Relaxed surfaces of La6Cu5Sb8 (I-4)

Miller indices refer to the conventional cell with roughly a = 9.8 Å, c = 9.8 Å. A slab's termination, or an adsorbate's site, needn't be the most stable one. Unless it was free, the lattice is the bulk crystal's, which may come from another functional.

A (001) slab (15 Cu, 18 La and 24 Sb atoms), relaxed in r2SCAN with the first 22 atoms held:
57
Lattice="9.8205 0 0 0 9.8205 0 0 0 30.0498" pbc="T T F"
Sb 1.708 4.18 12.272
Sb 8.113 5.64 12.272
La 4.91 4.91 12.799
Sb 5.64 1.708 13.327
Sb 4.18 8.113 13.327
La 2.332 1.15 13.993
Cu 7.357 3.703 14.037
Cu 2.464 6.117 14.037
La 7.488 8.67 13.993
Sb 9.01 1.749 14.863
Sb 0.81 8.071 14.863
Cu 4.91 0 15.289
La 0 4.91 15.289
Sb 3.161 4.1 15.714
Sb 6.659 5.721 15.714
Cu 1.207 2.447 16.54
Cu 8.613 7.374 16.54
La 6.06 2.578 16.584
La 3.76 7.242 16.584
Sb 3.202 0.73 17.251
Sb 6.618 9.09 17.251
La 0 0 17.778
La 0 0 8.196
Sb 9.114 3.177 8.287
Sb 0.706 6.644 8.287
La 2.513 3.979 9.066
La 7.307 5.842 9.066
Cu 7.416 1.423 9.269
Cu 2.405 8.398 9.269
Sb 5.567 3.107 9.726
Sb 4.254 6.713 9.726
Cu 0 4.91 10.295
La 4.91 0 10.593
Sb 1.841 0.844 10.569
Sb 7.98 8.977 10.569
Cu 3.684 2.538 11.547
Cu 6.136 7.283 11.547
La 8.683 2.359 11.628
La 1.137 7.462 11.628
Sb 9.127 3.204 18.305
Sb 0.694 6.617 18.305
La 2.599 3.747 18.899
La 7.222 6.073 18.899
Cu 7.401 1.245 19.045
Cu 2.419 8.576 19.045
La 4.91 0 20.06
Sb 5.824 3.14 20.116
Sb 3.996 6.681 20.116
Cu 0 4.91 20.294
Sb 1.883 0.739 20.883
Sb 7.937 9.081 20.883
La 8.956 2.255 21.445
Cu 3.563 2.662 21.354
Cu 6.257 7.159 21.354
La 0.865 7.565 21.445
Sb 2.126 4.727 21.964
Sb 7.695 5.094 21.964

A (001) slab (15 Cu, 18 La and 24 Sb atoms), relaxed in r2SCAN with the first 26 atoms held:
57
Lattice="9.8205 0 0 0 9.8205 0 0 0 30.5773" pbc="T T F"
La 8.67 2.332 12.133
Cu 3.703 2.464 12.089
Cu 6.117 7.357 12.089
La 1.15 7.488 12.133
Sb 1.708 4.18 12.799
Sb 8.113 5.64 12.799
La 4.91 4.91 13.327
Sb 5.64 1.708 13.854
Sb 4.18 8.113 13.854
La 2.332 1.15 14.521
La 7.488 8.67 14.521
Cu 7.357 3.703 14.564
Cu 2.464 6.117 14.564
Sb 9.01 1.749 15.391
Sb 0.81 8.071 15.391
Cu 4.91 0 15.816
La 0 4.91 15.816
Sb 3.161 4.1 16.242
Sb 6.659 5.721 16.242
Cu 1.207 2.447 17.068
La 6.06 2.578 17.112
La 3.76 7.242 17.112
Cu 8.613 7.374 17.068
Sb 3.202 0.73 17.778
Sb 6.618 9.09 17.778
La 0 0 18.306
Sb 6.816 9.064 8.394
La 0.057 0.012 8.525
Sb 9.209 3.204 8.88
Sb 0.756 6.646 8.881
Cu 7.339 1.51 9.459
La 7.301 5.955 9.543
La 2.567 3.974 9.628
Cu 2.443 8.418 9.81
Sb 5.639 3.196 10.376
Sb 4.202 6.666 10.375
Cu 0.003 4.914 10.849
La 4.933 0.026 11.021
Sb 1.833 0.85 11.092
Sb 8.019 8.969 11.062
Sb 9.136 3.208 18.79
Sb 0.772 6.643 18.814
La 2.622 3.797 19.447
Cu 7.414 1.233 19.506
La 7.147 6.068 19.491
Cu 2.434 8.636 19.595
Sb 5.812 3.153 20.474
La 4.963 9.761 20.536
Cu 9.684 5.003 20.596
Sb 3.999 6.654 20.734
Sb 7.992 9.141 21.351
Sb 1.791 0.866 21.495
Cu 3.814 2.31 21.757
La 8.709 2.414 21.948
Cu 6.402 7.168 21.944
La 0.905 7.581 21.969
Sb 8.397 5.488 22.757
